Relaxed point defects in LaAlO3 (Pm-3m)

Each is one defect in a periodic cell, named by the atoms that it adds and removes. Nearby atoms may have rearranged, and its site needn't be the most stable one. Unless it was free, the lattice is the bulk crystal's, which may come from another functional.

One O vacancy (Al16La16O47), relaxed in HSE06:
79
Lattice="7.5535 7.5535 0 7.5535 0 7.5535 -15.1071 -15.1071 -15.1071" pbc="T T T"
Al -13.217 -13.219 -13.219
O -11.342 -13.219 -13.219
O -9.449 -11.333 -13.219
Al -9.439 -9.448 -13.219
O -5.69 -7.549 -13.219
O -9.449 -13.219 -11.333
La -7.554 -11.329 -11.329
La -3.778 -7.558 -11.326
Al -9.439 -13.219 -9.448
Al -9.438 -9.442 -9.442
O -7.554 -9.442 -9.442
Al -5.669 -9.442 -9.442
O -5.659 -7.552 -9.44
O -1.894 -7.552 -9.444
O -3.777 -5.665 -9.442
O -1.894 -3.778 -9.444
La -3.778 -11.326 -7.558
O -5.659 -9.44 -7.552
O -1.894 -9.444 -7.552
La -7.554 -7.555 -7.555
La -3.775 -7.558 -7.558
O -5.658 -5.665 -7.55
O -5.69 -13.219 -7.549
La 0 -7.543 -7.543
O -1.864 -5.665 -7.549
La 0 -3.787 -7.543
O -3.777 -9.442 -5.665
O -5.658 -7.55 -5.665
O -1.864 -7.549 -5.665
Al -5.662 -5.665 -5.665
O -3.765 -5.665 -5.665
Al -1.89 -5.665 -5.665
O -1.864 -3.781 -5.665
O 1.864 -3.781 -5.665
O 0 -1.871 -5.665
Al 1.886 -1.882 -5.665
O -1.894 -9.444 -3.778
La 0 -7.543 -3.787
O -1.864 -5.665 -3.781
O 1.864 -5.665 -3.781
La 0 -3.787 -3.787
La 3.775 -3.773 -3.773
O 1.894 -1.886 -3.778
La 0 -0.001 -3.776
La 3.778 -0.004 -3.773
O 1.896 1.888 -3.78
O 0 -5.665 -1.871
Al 1.886 -5.665 -1.882
O 1.894 -3.778 -1.886
Al -1.885 -1.888 -1.888
O 0 -1.888 -1.888
Al 1.885 -1.888 -1.888
O 3.777 -1.888 -1.888
O 1.894 0.001 -1.89
O 5.659 0.001 -1.886
O 3.777 1.888 -1.888
Al 5.668 1.888 -1.882
O 5.659 3.775 -1.886
La 0 -3.776 -0.001
La 3.778 -3.773 -0.004
O 1.894 -1.89 0.001
O 5.659 -1.886 0.001
La 3.775 -0.004 -0.004
O 5.658 1.888 0.003
O 1.896 -3.78 1.888
O 3.777 -1.888 1.888
Al 5.668 -1.882 1.888
O 5.658 0.003 1.888
Al 5.662 1.888 1.888
O 7.554 1.888 1.888
O 7.554 5.648 1.888
Al 9.439 5.659 1.888
O 5.659 -1.886 3.775
La 11.332 3.781 3.781
O 9.448 5.663 3.775
O 7.554 1.888 5.648
Al 9.439 1.888 5.659
O 9.448 3.775 5.663
O 11.33 5.665 5.665
